Relaxed structures from a DFT study of these cases:
- (cyclopentadienyl)trimethoxohafnium adsorbed on a full inhibitor layer of bis(dimethylamino)dimethylsilane (bound by SiMe2(NMe2)2 + H* → SiC4H12N* + C2H7N; 1.7 per nm²) on amorphous HfO2 with 6.7 OH per nm²
- the reaction O-H* + HfCp(OMe)3 → O-Hf(C5H5)(OMe)2* + MeOH (HfCp(OMe)3 = (cyclopentadienyl)trimethoxohafnium) at a full inhibitor layer of bis(dimethylamino)dimethylsilane (bound by SiMe2(NMe2)2 + H* → SiC4H12N* + C2H7N; 1.7 per nm²) on amorphous HfO2 with 6.7 OH per nm²
- the reaction O-H* + HfCp(OMe)3 → O-Hf(OMe)3* + CpH (HfCp(OMe)3 = (cyclopentadienyl)trimethoxohafnium) at a full inhibitor layer of bis(dimethylamino)dimethylsilane (bound by SiMe2(NMe2)2 + H* → SiC4H12N* + C2H7N; 1.7 per nm²) on amorphous HfO2 with 6.7 OH per nm²
- the reaction O-[C4H12NSi]* + HfCp(OMe)3 → O-Hf(C5H5)(OMe)2* + [C4H12NSi]OMe (HfCp(OMe)3 = (cyclopentadienyl)trimethoxohafnium) at a full inhibitor layer of bis(dimethylamino)dimethylsilane (bound by SiMe2(NMe2)2 + H* → SiC4H12N* + C2H7N; 1.7 per nm²) on amorphous HfO2 with 6.7 OH per nm²
- (cyclopentadienyl)trimethoxohafnium adsorbed on a full inhibitor layer of bis(dimethylamino)dimethylsilane (bound by SiMe2(NMe2)2 + H* → SiC4H12N* + C2H7N; 1.7 per nm²), less one molecule per cell, on amorphous HfO2 with 6.7 OH per nm²
- the reaction O-H* + HfCp(OMe)3 → O-Hf(C5H5)(OMe)2* + MeOH (HfCp(OMe)3 = (cyclopentadienyl)trimethoxohafnium) at a full inhibitor layer of bis(dimethylamino)dimethylsilane (bound by SiMe2(NMe2)2 + H* → SiC4H12N* + C2H7N; 1.7 per nm²), less one molecule per cell, on amorphous HfO2 with 6.7 OH per nm²
- the reaction O-H* + HfCp(OMe)3 → O-Hf(OMe)3* + CpH (HfCp(OMe)3 = (cyclopentadienyl)trimethoxohafnium) at a full inhibitor layer of bis(dimethylamino)dimethylsilane (bound by SiMe2(NMe2)2 + H* → SiC4H12N* + C2H7N; 1.7 per nm²), less one molecule per cell, on amorphous HfO2 with 6.7 OH per nm²
- the reaction O-[C4H12NSi]* + HfCp(OMe)3 → O-Hf(C5H5)(OMe)2* + [C4H12NSi]OMe (HfCp(OMe)3 = (cyclopentadienyl)trimethoxohafnium) at a full inhibitor layer of bis(dimethylamino)dimethylsilane (bound by SiMe2(NMe2)2 + H* → SiC4H12N* + C2H7N; 1.7 per nm²), less one molecule per cell, on amorphous HfO2 with 6.7 OH per nm²

They can include metastable forms and reference structures, such as a clean host or a free molecule. Learned potentials proposed many of the starting structures, and made any amorphous part.

A slab (C16H50Hf29N2O66Si2), relaxed in r2SCAN+rVV10 with the first 49 atoms held:
165
Lattice="11.0452 0 0 -0.3012 10.8186 0 0 0 32.5" pbc="T T F"
H 3.936 6.808 6
O 4.147 7.473 6.655
H 0.503 1.544 7.021
H 2.618 3.776 7.005
O 1.034 0.885 7.479
O 1.971 3.436 7.627
H 6.892 8.544 7.691
O 1.544 9.102 7.869
O 9.528 8.735 8.066
Hf 3.057 7.979 8.209
H 4.377 10.627 8.22
O 2.018 6.307 8.3
O 4.565 9.685 8.312
O 6.901 8.257 8.61
Hf -0.088 9.996 8.559
O 10.165 4.413 8.75
Hf 2.333 1.742 8.914
O 4.261 1.958 8.916
Hf 1.026 4.792 8.981
H 6.879 6.044 8.958
O 9.872 0.572 9.287
O 6.962 5.309 9.578
O 7.571 2.533 9.751
Hf 8.725 8.243 9.782
O 1.72 0.124 9.932
Hf 5.617 9.168 10.042
O 1.548 3.061 10.13
Hf 8.717 4.309 10.109
O 3.958 7.954 10.117
Hf 5.618 2.347 10.356
O 9.403 6.454 10.389
O 10.53 9.066 10.431
O 5.564 0.263 10.567
Hf 8.797 1.012 10.78
O 7.66 9.826 10.836
O 0.983 5.385 10.872
O 5.046 4.194 10.951
O 6.887 7.56 10.973
O 9.74 2.813 11.216
Hf 6.206 5.764 11.69
O 1.466 8.172 11.661
Hf 0.733 10.249 11.7
Hf -0.152 6.857 11.828
Hf 0.517 3.438 11.92
O 7.726 4.499 11.956
O 4.279 2.079 12.061
O 6.846 1.814 12.203
Hf 3.387 7.977 12.179
O 5.192 9.052 12.168
O 9.966 0.171 12.264
O 4.178 6.118 12.343
O 0.995 1.487 12.351
O 2.79 10.184 12.548
Hf 5.15 0.297 12.632
O 10.289 5.037 12.594
Hf 7.383 8.699 12.742
Hf 4.038 3.972 12.81
O 9.408 8.101 12.792
O 2.076 3.956 13.151
O 6.75 6.893 13.468
O 6.694 10.463 13.485
Hf 7.488 3.143 13.595
O 5.802 4.29 13.61
O 0.456 9.912 13.732
O 0.385 6.875 13.911
Hf 10.792 1.066 13.994
O -0.059 3.155 14.22
O 3.021 8.124 14.241
O 8.866 1.74 14.268
O 4.443 0.103 14.53
Hf 10.238 5.156 14.577
Hf 10.16 8.605 14.744
O 8.294 4.711 14.823
O 7.943 8.769 14.841
Hf 2.255 10.087 14.768
H 5.785 4.928 14.917
O 3.871 2.807 14.998
Hf 7.908 0.148 15.133
O 1.566 1.222 15.095
O 6.557 1.884 15.058
Hf 1.88 3.323 15.123
O 3.229 5.229 15.051
Hf 7.451 6.712 15.376
Hf 1.938 6.807 15.357
O 9.626 10.526 15.394
O 9.489 6.847 15.627
O 0.764 5.043 15.812
O 5.868 5.385 15.835
O 0.999 8.627 15.857
Hf 4.893 1.402 16.013
O 6.244 10.781 16.712
Hf 4.191 4.825 16.848
O 3.118 10.716 16.772
O 6.776 7.625 17.032
H 6.153 9.858 17.005
O 2.412 3.618 17.22
O 2.944 6.594 17.176
O 5.023 2.939 17.423
H 1.697 4.201 17.514
H 6.19 7.127 17.618
H 7.618 4.539 17.732
H 0.712 0.795 17.809
H 2.976 7.369 17.799
H 0.134 9.878 17.868
H 8.229 2.908 18.005
H 10.509 5.275 18.049
H 5.669 3.039 18.208
H 0.27 6.837 18.231
Si 2.507 10.479 18.285
C 0.666 10.698 18.351
C 7.888 3.821 18.51
O 5.049 5.518 18.541
H 9.566 6.709 18.497
H 5.005 9.19 18.509
C 10.524 6.198 18.639
N 2.95 8.865 18.862
H 3.36 1.917 19.107
H 8.72 4.231 19.095
N 6.723 3.529 19.347
C 4.354 8.748 19.263
H 4.71 0.828 19.413
C 3.62 0.905 19.42
H 4.626 7.693 19.355
H 0.315 10.802 19.381
H 1.047 8.373 19.64
H 7.557 6.713 19.747
H 7.37 1.585 19.811
Si 5.812 4.963 19.859
C 2.097 8.313 19.917
O 10.751 5.931 19.991
H 10.131 2.67 20.12
H 1.726 3.087 20.116
H 2.338 7.258 20.081
H 4.554 9.244 20.225
C 7.024 2.488 20.325
H 3.279 0.762 20.451
C 6.963 6.252 20.541
H 4.092 3.46 20.784
H 6.131 2.231 20.894
H 2.232 8.831 20.88
H 7.808 2.795 21.028
C 10.739 2.85 20.993
C 1.095 3.062 20.992
H 6.404 7.052 21.035
C 4.574 4.382 21.118
H 3.794 5.139 21.232
H 7.654 5.827 21.275
Hf 0.054 5.24 21.744
H 5.014 4.201 22.102
C 10.288 2.916 22.332
C 1.507 3.251 22.333
O 1.488 6.343 22.398
H 8.754 7.702 22.406
H 3.349 7.202 22.49
H 9.268 2.826 22.672
H 2.514 3.454 22.662
O 9.6 5.861 22.833
C 2.604 6.725 23.137
C 0.363 3.166 23.16
C 9.221 7.155 23.232
H 3.076 5.861 23.62
H 10.086 7.734 23.579
H 2.321 7.441 23.915
H 8.499 7.094 24.053
H 0.34 3.294 24.232

A slab (C16H50Hf29N2O66Si2), relaxed in r2SCAN+rVV10 with the first 49 atoms held:
165
Lattice="11.0452 0 0 -0.3012 10.8186 0 0 0 32.5" pbc="T T F"
H 3.936 6.808 6
O 4.147 7.473 6.655
H 0.503 1.544 7.021
H 2.618 3.776 7.005
O 1.034 0.885 7.479
O 1.971 3.436 7.627
H 6.892 8.544 7.691
O 1.544 9.102 7.869
O 9.528 8.735 8.066
Hf 3.057 7.979 8.209
H 4.377 10.627 8.22
O 2.018 6.307 8.3
O 4.565 9.685 8.312
O 6.901 8.257 8.61
Hf -0.088 9.996 8.559
O 10.165 4.413 8.75
Hf 2.333 1.742 8.914
O 4.261 1.958 8.916
Hf 1.026 4.792 8.981
H 6.879 6.044 8.958
O 9.872 0.572 9.287
O 6.962 5.309 9.578
O 7.571 2.533 9.751
Hf 8.725 8.243 9.782
O 1.72 0.124 9.932
Hf 5.617 9.168 10.042
O 1.548 3.061 10.13
Hf 8.717 4.309 10.109
O 3.958 7.954 10.117
Hf 5.618 2.347 10.356
O 9.403 6.454 10.389
O 10.53 9.066 10.431
O 5.564 0.263 10.567
Hf 8.797 1.012 10.78
O 7.66 9.826 10.836
O 0.983 5.385 10.872
O 5.046 4.194 10.951
O 6.887 7.56 10.973
O 9.74 2.813 11.216
Hf 6.206 5.764 11.69
O 1.466 8.172 11.661
Hf 0.733 10.249 11.7
Hf -0.152 6.857 11.828
Hf 0.517 3.438 11.92
O 7.726 4.499 11.956
O 4.279 2.079 12.061
O 6.846 1.814 12.203
Hf 3.387 7.977 12.179
O 5.192 9.052 12.168
O 9.963 0.169 12.265
O 0.99 1.485 12.348
O 4.178 6.116 12.341
O 2.79 10.182 12.546
Hf 5.154 0.299 12.631
O 10.294 5.037 12.6
Hf 7.385 8.701 12.74
Hf 4.036 3.978 12.806
O 9.409 8.1 12.793
O 2.078 3.935 13.151
O 6.748 6.894 13.466
O 6.695 10.463 13.486
Hf 7.492 3.139 13.598
O 5.802 4.281 13.606
O 0.457 9.909 13.732
O 0.383 6.875 13.915
Hf 10.796 1.064 13.995
O -0.061 3.155 14.229
O 3.022 8.123 14.238
O 8.868 1.734 14.268
O 4.439 0.126 14.521
Hf 10.237 5.157 14.585
Hf 10.164 8.6 14.747
O 8.291 4.711 14.815
O 7.943 8.77 14.84
Hf 2.261 10.089 14.761
H 5.793 4.913 14.9
O 3.223 5.219 15.031
Hf 7.908 0.144 15.137
O 1.578 1.221 15.084
O 6.566 1.881 15.07
O 3.883 2.825 15.056
Hf 1.88 3.326 15.13
Hf 7.44 6.718 15.371
Hf 1.943 6.803 15.358
O 9.628 10.523 15.398
O 9.477 6.848 15.633
O 0.762 5.047 15.826
O 5.872 5.37 15.82
O 1 8.625 15.859
Hf 4.903 1.389 16.031
O 6.233 10.758 16.709
Hf 4.201 4.792 16.829
O 3.144 10.701 16.764
O 6.701 7.648 16.994
H 6.116 9.834 16.995
O 2.416 3.607 17.219
O 2.983 6.577 17.152
O 5.044 2.913 17.454
H 1.707 4.176 17.547
H 7.582 4.575 17.503
H 0.114 10.38 17.514
H 6.115 7.14 17.574
H 8.259 2.971 17.739
H 3.008 7.368 17.753
H 0.95 1.188 17.929
C 0.996 0.138 18.234
H 5.738 3.034 18.183
C 7.96 3.888 18.262
H 8.702 10.249 18.261
Si 2.482 10.479 18.258
O 5.086 5.497 18.514
H 9.001 8.52 18.518
H 8.854 4.323 18.731
H 0.669 8.249 18.72
N 2.698 8.804 18.804
C 8.592 9.426 18.978
H 4.773 8.99 19.139
H 0.529 0.044 19.215
H 3.451 1.819 19.225
N 6.905 3.592 19.233
H 7.523 9.256 19.151
C 1.512 8.179 19.408
H 4.764 0.661 19.46
C 3.676 0.778 19.466
H 7.722 6.706 19.548
H 1.715 7.117 19.587
C 3.89 8.558 19.619
H 7.648 1.671 19.656
H 10.736 2.726 19.741
H 4.064 7.481 19.703
Si 5.956 4.985 19.78
C 7.338 2.58 20.188
O 9.257 9.723 20.166
C 7.086 6.348 20.36
H 1.223 8.639 20.361
H 3.322 0.577 20.483
H 3.808 8.976 20.634
H 6.503 7.204 20.713
C 0.048 2.633 20.774
H 1.144 2.628 20.752
H 8.195 2.908 20.793
H 4.264 3.521 20.846
H 6.518 2.316 20.858
C 4.844 4.395 21.153
H 7.732 6.019 21.179
H 10.765 3.519 21.332
O 10.608 1.47 21.361
H 4.136 5.19 21.401
H 6.525 10.666 21.619
Hf 9.684 10.538 21.845
H 5.385 4.141 22.067
O 0.238 9.617 22.41
C 7.23 10.564 22.432
H 7.491 8.356 22.578
H 1.396 7.954 22.732
C 7.731 9.342 22.947
H 7.966 1.856 23.001
C 8.128 0.801 23.161
C 1.108 8.894 23.218
H 2.021 9.469 23.413
C 8.638 9.645 23.984
C 9.007 0.235 24.114
H 0.649 8.65 24.185
H 9.205 8.928 24.559
H 9.623 0.781 24.813

A slab (C16H50Hf29N2O66Si2), relaxed in r2SCAN+rVV10 with the first 49 atoms held:
165
Lattice="11.0452 0 0 -0.3012 10.8186 0 0 0 32.5" pbc="T T F"
H 3.936 6.808 6
O 4.147 7.473 6.655
H 0.503 1.544 7.021
H 2.618 3.776 7.005
O 1.034 0.885 7.479
O 1.971 3.436 7.627
H 6.892 8.544 7.691
O 1.544 9.102 7.869
O 9.528 8.735 8.066
Hf 3.057 7.979 8.209
H 4.377 10.627 8.22
O 2.018 6.307 8.3
O 4.565 9.685 8.312
O 6.901 8.257 8.61
Hf -0.088 9.996 8.559
O 10.165 4.413 8.75
Hf 2.333 1.742 8.914
O 4.261 1.958 8.916
Hf 1.026 4.792 8.981
H 6.879 6.044 8.958
O 9.872 0.572 9.287
O 6.962 5.309 9.578
O 7.571 2.533 9.751
Hf 8.725 8.243 9.782
O 1.72 0.124 9.932
Hf 5.617 9.168 10.042
O 1.548 3.061 10.13
Hf 8.717 4.309 10.109
O 3.958 7.954 10.117
Hf 5.618 2.347 10.356
O 9.403 6.454 10.389
O 10.53 9.066 10.431
O 5.564 0.263 10.567
Hf 8.797 1.012 10.78
O 7.66 9.826 10.836
O 0.983 5.385 10.872
O 5.046 4.194 10.951
O 6.887 7.56 10.973
O 9.74 2.813 11.216
Hf 6.206 5.764 11.69
O 1.466 8.172 11.661
Hf 0.733 10.249 11.7
Hf -0.152 6.857 11.828
Hf 0.517 3.438 11.92
O 7.726 4.499 11.956
O 4.279 2.079 12.061
O 6.846 1.814 12.203
Hf 3.387 7.977 12.179
O 5.192 9.052 12.168
O 9.962 0.168 12.266
O 0.99 1.483 12.349
O 4.177 6.116 12.341
O 2.792 10.181 12.546
Hf 5.148 0.298 12.633
O 10.292 5.036 12.595
Hf 7.383 8.701 12.74
Hf 4.036 3.982 12.801
O 9.407 8.099 12.789
O 2.08 3.925 13.153
O 6.747 6.892 13.465
O 6.688 10.461 13.489
Hf 7.49 3.135 13.6
O 5.798 4.275 13.609
O 0.458 9.909 13.732
O 0.382 6.876 13.91
Hf 10.794 1.063 13.995
O -0.063 3.153 14.226
O 3.025 8.125 14.239
O 8.866 1.732 14.266
O 4.43 0.135 14.528
Hf 10.234 5.154 14.578
Hf 10.162 8.599 14.744
O 8.292 4.705 14.818
O 7.946 8.769 14.835
Hf 2.256 10.088 14.769
H 5.798 4.908 14.905
O 3.225 5.219 15.023
Hf 7.911 0.14 15.137
O 1.573 1.22 15.093
O 6.565 1.877 15.076
O 3.885 2.832 15.094
Hf 1.877 3.322 15.134
Hf 7.439 6.713 15.371
Hf 1.944 6.803 15.353
O 9.63 10.522 15.397
O 9.477 6.845 15.627
O 0.764 5.047 15.807
O 5.878 5.363 15.825
O 0.999 8.62 15.857
Hf 4.91 1.381 16.046
O 6.244 10.745 16.712
Hf 4.197 4.77 16.816
O 3.134 10.684 16.778
O 6.7 7.657 16.983
H 6.148 9.815 16.988
O 2.397 3.61 17.228
O 2.96 6.562 17.155
O 5.035 2.902 17.468
H 1.694 4.195 17.544
H 7.574 4.418 17.632
H 6.114 7.151 17.564
H 3.006 7.333 17.78
H 0.14 10.048 17.755
H 0.823 0.94 17.935
H 8.185 2.812 18.016
H 10.145 6.137 18.136
H 5.657 3.012 18.266
H 10.827 4.512 18.291
Si 2.528 10.446 18.293
H 0.83 5.944 18.444
C 0.702 10.764 18.354
C 7.877 3.768 18.457
O 5.047 5.497 18.5
C 10.885 5.539 18.681
H 4.977 9.089 18.745
N 2.885 8.804 18.862
H 8.735 4.213 18.971
H 3.471 1.842 19.178
H 0.908 8.234 19.337
H 4.792 0.702 19.429
C 3.704 0.812 19.449
N 6.751 3.558 19.372
H 7.611 6.773 19.444
C 4.234 8.646 19.412
H 0.326 10.753 19.38
H 4.47 7.583 19.5
Si 5.885 5.044 19.809
C 1.902 8.225 19.782
H 10.379 2.39 19.891
H 7.497 1.7 20.008
H 1.871 3.247 19.972
H 2.163 7.183 19.998
O 10.643 5.569 20.053
C 7.082 6.373 20.314
C 7.12 2.635 20.439
H 4.341 9.111 20.403
H 3.371 0.646 20.479
H 1.856 8.754 20.747
C 10.962 2.552 20.786
C 1.259 3.007 20.83
H 6.562 7.21 20.789
H 4.179 3.651 20.889
H 7.834 6.005 21.016
H 6.253 2.395 21.055
H 7.907 3.048 21.087
C 4.701 4.571 21.168
H 3.949 5.355 21.288
Hf -0.112 4.845 21.82
C 10.518 2.37 22.113
H 5.181 4.41 22.136
C 1.641 3.099 22.189
H 9.534 2.043 22.415
H 2.597 3.441 22.555
O 1.118 6.076 22.645
O 9.247 5.101 22.734
H 2.808 7.237 22.658
C 0.534 2.717 22.983
H 7.257 5.199 23.201
C 2.22 6.588 23.318
C 8.197 4.792 23.59
H 8.075 3.705 23.701
H 2.877 5.786 23.678
H 0.503 2.698 24.063
H 1.901 7.182 24.181
H 8.365 5.219 24.585

A slab (C8H36Hf28N2O63Si2), relaxed in r2SCAN+rVV10 with the first 49 atoms held:
139
Lattice="11.0452 0 0 -0.3012 10.8186 0 0 0 30" pbc="T T F"
H 3.936 6.808 6
O 4.147 7.473 6.655
H 0.503 1.544 7.021
H 2.618 3.776 7.005
O 1.034 0.885 7.479
O 1.971 3.436 7.627
H 6.892 8.544 7.691
O 1.544 9.102 7.87
O 9.528 8.735 8.066
Hf 3.057 7.979 8.209
H 4.377 10.627 8.22
O 2.018 6.307 8.3
O 4.565 9.685 8.312
O 6.901 8.257 8.61
Hf -0.088 9.996 8.559
O 10.165 4.413 8.75
Hf 2.333 1.742 8.914
O 4.261 1.958 8.916
Hf 1.026 4.792 8.981
H 6.879 6.044 8.958
O 9.872 0.572 9.287
O 6.962 5.309 9.578
O 7.571 2.533 9.751
Hf 8.725 8.243 9.782
O 1.72 0.124 9.932
Hf 5.617 9.168 10.042
O 1.548 3.061 10.13
Hf 8.717 4.309 10.109
O 3.958 7.954 10.117
Hf 5.618 2.347 10.356
O 9.403 6.454 10.389
O 10.53 9.066 10.431
O 5.564 0.263 10.567
Hf 8.797 1.012 10.78
O 7.66 9.826 10.836
O 0.983 5.385 10.872
O 5.046 4.194 10.951
O 6.887 7.56 10.973
O 9.74 2.813 11.216
Hf 6.206 5.764 11.69
O 1.466 8.172 11.661
Hf 0.733 10.249 11.7
Hf -0.152 6.857 11.828
Hf 0.517 3.438 11.92
O 7.726 4.499 11.956
O 4.279 2.079 12.061
O 6.846 1.814 12.203
Hf 3.387 7.977 12.179
O 5.192 9.052 12.168
O 9.963 0.169 12.265
O 0.987 1.483 12.347
O 4.176 6.115 12.339
O 2.792 10.181 12.547
Hf 5.149 0.298 12.633
O 10.294 5.037 12.597
Hf 7.384 8.703 12.739
Hf 4.035 3.983 12.8
O 9.409 8.099 12.789
O 2.079 3.927 13.152
O 6.746 6.894 13.464
O 6.69 10.463 13.488
Hf 7.49 3.136 13.6
O 5.798 4.277 13.607
O 0.458 9.909 13.731
O 0.385 6.874 13.912
Hf 10.795 1.064 13.995
O -0.062 3.154 14.227
O 3.024 8.121 14.239
O 8.867 1.734 14.266
O 4.433 0.127 14.529
Hf 10.236 5.156 14.582
Hf 10.162 8.599 14.743
O 8.291 4.709 14.813
O 7.946 8.77 14.833
Hf 2.256 10.087 14.765
H 5.795 4.91 14.901
O 3.224 5.214 15.026
Hf 7.911 0.142 15.137
O 1.573 1.22 15.091
O 6.566 1.879 15.077
O 3.885 2.829 15.09
Hf 1.878 3.325 15.135
Hf 7.438 6.716 15.368
Hf 1.945 6.799 15.358
O 9.63 10.521 15.395
O 9.476 6.847 15.626
O 0.761 5.046 15.821
O 5.875 5.365 15.822
O 1.003 8.621 15.855
Hf 4.908 1.381 16.044
O 6.243 10.744 16.71
Hf 4.203 4.77 16.824
O 3.124 10.703 16.78
O 6.692 7.666 16.974
H 6.147 9.811 16.978
O 2.406 3.605 17.223
O 2.975 6.558 17.157
O 5.044 2.899 17.471
H 7.61 4.488 17.506
H 1.703 4.176 17.56
H 6.106 7.16 17.554
H 0.119 9.974 17.723
H 8.224 2.866 17.793
H 3.031 7.339 17.766
H 0.744 0.876 17.895
H 5.722 3.026 18.214
C 7.956 3.808 18.287
Si 2.493 10.453 18.281
C 0.657 10.71 18.32
O 5.089 5.49 18.5
H 8.862 4.221 18.75
N 2.889 8.817 18.839
H 4.97 9.17 18.767
H 3.253 1.865 19.229
H 0.921 8.181 19.237
N 6.886 3.578 19.26
H 0.275 10.69 19.344
H 7.737 6.746 19.383
C 4.232 8.684 19.409
H 4.673 0.84 19.454
C 3.579 0.851 19.468
H 4.502 7.626 19.475
H 7.556 1.649 19.744
C 1.902 8.18 19.713
Si 5.99 5.022 19.763
H 2.19 7.139 19.893
C 7.275 2.58 20.249
C 7.182 6.369 20.247
H 4.307 9.127 20.414
H 3.26 0.618 20.489
H 6.655 7.219 20.689
H 1.819 8.673 20.694
H 6.444 2.364 20.92
H 8.136 2.902 20.854
H 4.289 3.658 20.925
H 7.903 6.008 20.986
C 4.899 4.527 21.187
H 4.217 5.349 21.421
H 5.457 4.293 22.096

A slab (C8H36Hf28N2O63Si2), relaxed in r2SCAN+rVV10 with the first 49 atoms held:
139
Lattice="11.0452 0 0 -0.3012 10.8186 0 0 0 30" pbc="T T F"
H 3.936 6.808 6
O 4.147 7.473 6.655
H 0.503 1.544 7.021
H 2.618 3.776 7.005
O 1.034 0.885 7.479
O 1.971 3.436 7.627
H 6.892 8.544 7.691
O 1.544 9.102 7.87
O 9.528 8.735 8.066
Hf 3.057 7.979 8.209
H 4.377 10.627 8.22
O 2.018 6.307 8.3
O 4.565 9.685 8.312
O 6.901 8.257 8.61
Hf -0.088 9.996 8.559
O 10.165 4.413 8.75
Hf 2.333 1.742 8.914
O 4.261 1.958 8.916
Hf 1.026 4.792 8.981
H 6.879 6.044 8.958
O 9.872 0.572 9.287
O 6.962 5.309 9.578
O 7.571 2.533 9.751
Hf 8.725 8.243 9.782
O 1.72 0.124 9.932
Hf 5.617 9.168 10.042
O 1.548 3.061 10.13
Hf 8.717 4.309 10.109
O 3.958 7.954 10.117
Hf 5.618 2.347 10.356
O 9.403 6.454 10.389
O 10.53 9.066 10.431
O 5.564 0.263 10.567
Hf 8.797 1.012 10.78
O 7.66 9.826 10.836
O 0.983 5.385 10.872
O 5.046 4.194 10.951
O 6.887 7.56 10.973
O 9.74 2.813 11.216
Hf 6.206 5.764 11.69
O 1.466 8.172 11.661
Hf 0.733 10.249 11.7
Hf -0.152 6.857 11.828
Hf 0.517 3.438 11.92
O 7.726 4.499 11.956
O 4.279 2.079 12.061
O 6.846 1.814 12.203
Hf 3.387 7.977 12.179
O 5.192 9.052 12.168
O 9.966 0.172 12.264
O 4.179 6.118 12.343
O 0.994 1.487 12.352
O 2.79 10.184 12.547
Hf 5.151 0.298 12.633
O 10.292 5.038 12.599
Hf 7.384 8.703 12.738
Hf 4.038 3.971 12.813
O 9.409 8.101 12.79
O 2.075 3.958 13.151
O 6.749 6.896 13.465
O 6.694 10.465 13.483
Hf 7.491 3.143 13.595
O 5.804 4.29 13.609
O 0.457 9.911 13.731
O 0.384 6.876 13.915
Hf 10.794 1.066 13.996
O -0.058 3.157 14.226
O 3.02 8.121 14.239
O 8.867 1.74 14.27
O 4.445 0.099 14.53
Hf 10.237 5.158 14.585
Hf 10.16 8.603 14.743
O 8.292 4.712 14.817
O 7.946 8.773 14.833
Hf 2.255 10.086 14.765
H 5.789 4.919 14.913
O 3.874 2.803 14.99
Hf 7.908 0.147 15.134
O 1.568 1.222 15.093
O 6.559 1.885 15.061
Hf 1.882 3.326 15.124
O 3.23 5.224 15.053
Hf 7.441 6.721 15.368
Hf 1.941 6.804 15.361
O 9.627 10.525 15.395
O 9.478 6.85 15.628
O 0.763 5.048 15.825
O 5.871 5.378 15.832
O 1.003 8.627 15.858
Hf 4.892 1.401 16.012
O 6.236 10.77 16.707
O 3.116 10.725 16.774
Hf 4.199 4.825 16.854
O 6.71 7.669 16.984
H 6.136 9.841 16.983
O 2.429 3.607 17.209
O 2.971 6.598 17.171
O 5.03 2.932 17.429
H 1.709 4.166 17.532
H 7.635 4.568 17.527
H 6.132 7.171 17.577
H 8.146 2.894 17.659
H 0.113 9.965 17.746
H 3.014 7.393 17.769
H 0.727 0.873 17.876
H 5.718 3.051 18.167
C 7.951 3.804 18.239
Si 2.488 10.476 18.276
C 0.649 10.718 18.322
O 5.094 5.509 18.538
H 8.89 4.121 18.712
H 4.977 9.216 18.717
N 2.903 8.842 18.833
H 3.253 1.895 19.207
N 6.888 3.564 19.216
H 0.949 8.194 19.277
H 0.276 10.721 19.349
H 4.668 0.864 19.429
H 7.786 6.702 19.373
H 4.541 7.672 19.446
C 4.259 8.727 19.378
C 3.576 0.881 19.453
H 7.461 1.578 19.582
C 1.939 8.204 19.733
Si 6.021 5.005 19.771
H 2.24 7.166 19.911
C 7.249 2.496 20.141
C 7.234 6.339 20.243
H 4.35 9.179 20.376
H 3.266 0.661 20.48
H 8.144 2.738 20.732
H 6.72 7.199 20.681
H 1.874 8.703 20.712
H 6.427 2.291 20.826
H 4.326 3.647 20.961
H 7.956 5.976 20.98
C 4.961 4.5 21.215
H 4.303 5.332 21.481
H 5.542 4.243 22.103
